Relaxed structures: Fm-3m Cu(111) on Pmn21 Ag3PS4(100)

17 cells of Cu(111) on 2 of Ag3PS4(100), with [2-31] along [001]; the film is strained by −0.9% and −4.3% in the plane and +1.7% along its normal. The learned potential PET-MAD placed the film on the substrate, for up to three pairs of terminations. DFT then relaxed up to 6 Å on each side of the interface, with the rest of the substrate held and the rest of the film rigid, and the same atoms of each slab alone.

The interface (Ag36Cu102P12S48), relaxed in r2SCAN+rVV10:
198
Lattice="6.4887 0 0 0 13.7094 0 0 0 48" pbc="T T F"
S 2.306 4.721 7.15
S 2.306 11.575 7.15
Ag 2.639 2.482 7.765
Ag 2.639 9.336 7.765
S 5.258 5.432 8.483
S 5.258 12.287 8.483
P 3.236 5.496 8.773
P 3.236 12.351 8.773
S 2.385 0.536 9.031
S 2.385 7.39 9.031
Ag 6.286 0.552 9.451
Ag 6.286 7.407 9.451
Ag 3.548 2.122 10.614
S 2.688 4.559 10.555
Ag 3.548 8.976 10.614
S 2.688 11.413 10.555
Ag 0.139 4.883 10.723
Ag 0.139 11.738 10.723
S 5.987 2.406 11.038
S 5.987 9.261 11.038
P 0.167 1.339 12.692
S 2.207 1.321 12.692
Ag 3.223 5.852 12.692
S 5.789 6.331 12.692
P 0.167 8.193 12.692
S 2.207 8.176 12.692
Ag 3.223 12.707 12.692
S 5.789 13.186 12.692
S 6.021 2.363 14.367
Ag 0.337 4.81 14.378
S 6.021 9.218 14.367
Ag 0.337 11.664 14.378
Ag 3.581 2.045 14.784
S 2.776 4.492 14.795
Ag 3.581 8.9 14.784
S 2.776 11.346 14.795
S 2.545 0.523 16.47
Ag 6.468 1.003 16.47
P 3.411 5.516 16.47
S 5.451 5.534 16.47
S 2.545 7.378 16.47
Ag 6.468 7.857 16.47
P 3.411 12.371 16.47
S 5.451 12.388 16.47
S 2.776 4.492 18.145
S 2.776 11.346 18.145
Ag 3.581 2.045 18.157
Ag 3.581 8.9 18.157
S 6.021 2.363 18.574
Ag 0.337 4.81 18.562
S 6.021 9.218 18.574
Ag 0.337 11.664 18.562
P 0.167 1.339 20.249
S 2.207 1.321 20.249
Ag 3.223 5.852 20.249
S 5.789 6.331 20.249
P 0.167 8.193 20.249
S 2.207 8.176 20.249
Ag 3.223 12.707 20.249
S 5.789 13.186 20.249
S 6.021 2.363 21.924
Ag 0.337 4.81 21.936
S 6.021 9.218 21.924
Ag 0.337 11.664 21.936
Ag 3.581 2.045 22.341
Ag 3.581 8.9 22.341
S 2.776 4.492 22.352
S 2.776 11.346 22.352
Ag 0.242 0.535 23.52
Ag 0.178 7.608 23.787
S 5.452 5.437 23.963
S 2.695 0.555 24.081
P 3.408 5.461 24.076
S 2.664 7.386 24.137
S 5.457 12.173 24.117
P 3.422 12.34 24.069
S 6.002 9.21 25.649
S 6.063 1.815 25.703
Ag 0.316 4.242 25.68
S 2.791 4.458 25.778
S 2.715 11.52 25.853
Ag 3.524 1.981 26.028
Ag 3.37 9.059 25.957
Ag 0.17 11.627 26.355
S 5.433 6.277 27.185
P 6.19 8.156 27.387
P 0.039 1.369 27.642
S 1.681 8.061 27.977
S 2.034 1.677 28.132
Ag 3.217 12.959 28.227
S 5.917 13.144 28.216
Ag 3.288 5.577 28.41
Ag 0.615 4.874 28.451
Ag 1.969 10.543 28.454
S 5.306 2.748 28.672
S 4.964 9.316 28.684
Cu 0.764 12.381 30.245
Cu 2.227 2.724 30.429
Cu 1.479 7.546 30.397
Cu 5.317 10.771 30.519
Cu 4.935 13.184 30.479
Cu 2.635 0.302 30.578
Cu 4.534 1.898 30.622
Cu 6.433 3.518 30.614
Cu 4.128 4.346 30.628
Cu 1.875 5.138 30.647
Cu 6.045 5.939 30.639
Cu 5.663 8.345 30.647
Cu 3.363 9.161 30.581
Cu 3.013 11.608 30.601
Cu 0.351 1.072 30.679
Cu 3.765 6.744 30.691
Cu 1.085 9.988 30.753
Cu 5.86 12.066 32.538
Cu 3.152 1.599 32.623
Cu 0.115 7.25 32.629
Cu 3.928 10.465 32.641
Cu 3.57 12.893 32.646
Cu 1.257 13.663 32.637
Cu 5.441 0.773 32.673
Cu 0.873 2.401 32.66
Cu 5.058 3.209 32.697
Cu 2.764 3.985 32.673
Cu 0.478 4.806 32.681
Cu 4.682 5.619 32.71
Cu 2.381 6.432 32.699
Cu 4.299 8.046 32.711
Cu 2.019 8.823 32.655
Cu 6.203 9.661 32.725
Cu 1.641 11.286 32.704
Cu 1.774 1.269 34.729
Cu 5.972 2.07 34.749
Cu 0.995 6.11 34.747
Cu 2.538 10.138 34.744
Cu 4.46 11.759 34.721
Cu 2.169 12.568 34.749
Cu 6.355 13.355 34.724
Cu 4.062 0.467 34.75
Cu 3.673 2.874 34.758
Cu 1.384 3.685 34.766
Cu 5.585 4.495 34.773
Cu 3.291 5.296 34.755
Cu 5.209 6.917 34.759
Cu 2.914 7.723 34.772
Cu 0.63 8.526 34.756
Cu 4.822 9.343 34.769
Cu 0.247 10.957 34.761
Cu 2.685 0.146 36.845
Cu 0.395 0.953 36.845
Cu 4.594 1.759 36.845
Cu 2.304 2.566 36.845
Cu 0.013 3.372 36.845
Cu 4.212 4.178 36.845
Cu 1.922 4.985 36.845
Cu 6.12 5.791 36.845
Cu 3.83 6.598 36.845
Cu 1.54 7.404 36.845
Cu 5.739 8.211 36.845
Cu 3.448 9.017 36.845
Cu 1.158 9.823 36.845
Cu 5.357 10.63 36.845
Cu 3.067 11.436 36.845
Cu 0.777 12.243 36.845
Cu 4.975 13.049 36.845
Cu 5.496 0.666 38.903
Cu 3.206 1.472 38.903
Cu 0.916 2.279 38.903
Cu 5.115 3.085 38.903
Cu 2.824 3.892 38.903
Cu 0.534 4.698 38.903
Cu 4.733 5.504 38.903
Cu 2.443 6.311 38.903
Cu 0.153 7.117 38.903
Cu 4.351 7.924 38.903
Cu 2.061 8.73 38.903
Cu 6.26 9.537 38.903
Cu 3.97 10.343 38.903
Cu 1.679 11.149 38.903
Cu 5.878 11.956 38.903
Cu 3.588 12.762 38.903
Cu 1.298 13.569 38.903
Cu 4.107 0.373 40.967
Cu 1.816 1.179 40.967
Cu 6.015 1.986 40.967
Cu 3.725 2.792 40.967
Cu 1.435 3.598 40.967
Cu 5.633 4.405 40.967
Cu 3.343 5.211 40.967
Cu 1.053 6.018 40.967
Cu 5.252 6.824 40.967
Cu 2.962 7.63 40.967
Cu 0.671 8.437 40.967
Cu 4.87 9.243 40.967
Cu 2.58 10.05 40.967
Cu 0.29 10.856 40.967
Cu 4.488 11.663 40.967
Cu 2.198 12.469 40.967
Cu 6.397 13.276 40.967

The strained slab of Fm-3m Cu(111) alone (Cu102), relaxed in r2SCAN+rVV10:
102
Lattice="6.4887 0 0 0 13.7094 0 0 0 24" pbc="T T F"
Cu 2.63 0.307 6.782
Cu 0.339 1.114 6.782
Cu 4.538 1.92 6.782
Cu 2.248 2.727 6.783
Cu 6.446 3.533 6.783
Cu 4.156 4.34 6.782
Cu 1.866 5.146 6.782
Cu 6.064 5.952 6.782
Cu 3.774 6.759 6.782
Cu 1.484 7.565 6.782
Cu 5.682 8.372 6.782
Cu 3.392 9.178 6.782
Cu 1.102 9.984 6.782
Cu 5.301 10.791 6.782
Cu 3.011 11.598 6.782
Cu 0.721 12.403 6.782
Cu 4.92 13.21 6.782
Cu 5.444 0.804 8.863
Cu 3.154 1.611 8.862
Cu 0.864 2.417 8.863
Cu 5.062 3.224 8.863
Cu 2.772 4.03 8.863
Cu 0.482 4.837 8.863
Cu 4.681 5.643 8.862
Cu 2.391 6.449 8.863
Cu 0.101 7.256 8.862
Cu 4.299 8.062 8.863
Cu 2.009 8.868 8.862
Cu 6.208 9.675 8.863
Cu 3.918 10.482 8.863
Cu 1.627 11.288 8.862
Cu 5.826 12.095 8.862
Cu 3.536 12.901 8.862
Cu 1.246 13.707 8.862
Cu 4.057 0.491 10.944
Cu 1.767 1.298 10.944
Cu 5.965 2.104 10.944
Cu 3.675 2.91 10.944
Cu 1.385 3.717 10.944
Cu 5.584 4.523 10.944
Cu 3.294 5.33 10.944
Cu 1.003 6.136 10.944
Cu 5.202 6.943 10.944
Cu 2.912 7.749 10.944
Cu 0.622 8.556 10.944
Cu 4.82 9.362 10.944
Cu 2.53 10.168 10.944
Cu 0.24 10.975 10.944
Cu 4.439 11.781 10.944
Cu 2.148 12.588 10.944
Cu 6.347 13.394 10.944
Cu 2.678 0.177 13.034
Cu 0.388 0.984 13.034
Cu 4.586 1.79 13.034
Cu 2.296 2.597 13.034
Cu 0.006 3.403 13.034
Cu 4.204 4.21 13.034
Cu 1.914 5.016 13.034
Cu 6.113 5.823 13.034
Cu 3.823 6.629 13.034
Cu 1.533 7.435 13.034
Cu 5.731 8.242 13.034
Cu 3.441 9.048 13.034
Cu 1.151 9.855 13.034
Cu 5.349 10.661 13.034
Cu 3.059 11.468 13.034
Cu 0.769 12.274 13.034
Cu 4.968 13.081 13.034
Cu 5.489 0.697 15.092
Cu 3.199 1.504 15.092
Cu 0.909 2.31 15.092
Cu 5.107 3.116 15.092
Cu 2.817 3.923 15.092
Cu 0.527 4.729 15.092
Cu 4.725 5.536 15.092
Cu 2.435 6.342 15.092
Cu 0.145 7.149 15.092
Cu 4.344 7.955 15.092
Cu 2.054 8.761 15.092
Cu 6.252 9.568 15.092
Cu 3.962 10.374 15.092
Cu 1.672 11.181 15.092
Cu 5.87 11.987 15.092
Cu 3.58 12.793 15.092
Cu 1.29 13.6 15.092
Cu 4.099 0.404 17.156
Cu 1.809 1.21 17.156
Cu 6.008 2.017 17.156
Cu 3.717 2.823 17.156
Cu 1.427 3.63 17.156
Cu 5.626 4.436 17.156
Cu 3.336 5.242 17.156
Cu 1.046 6.049 17.156
Cu 5.244 6.855 17.156
Cu 2.954 7.662 17.156
Cu 0.664 8.468 17.156
Cu 4.862 9.275 17.156
Cu 2.572 10.081 17.156
Cu 0.282 10.887 17.156
Cu 4.481 11.694 17.156
Cu 2.191 12.5 17.156
Cu 6.389 13.307 17.156
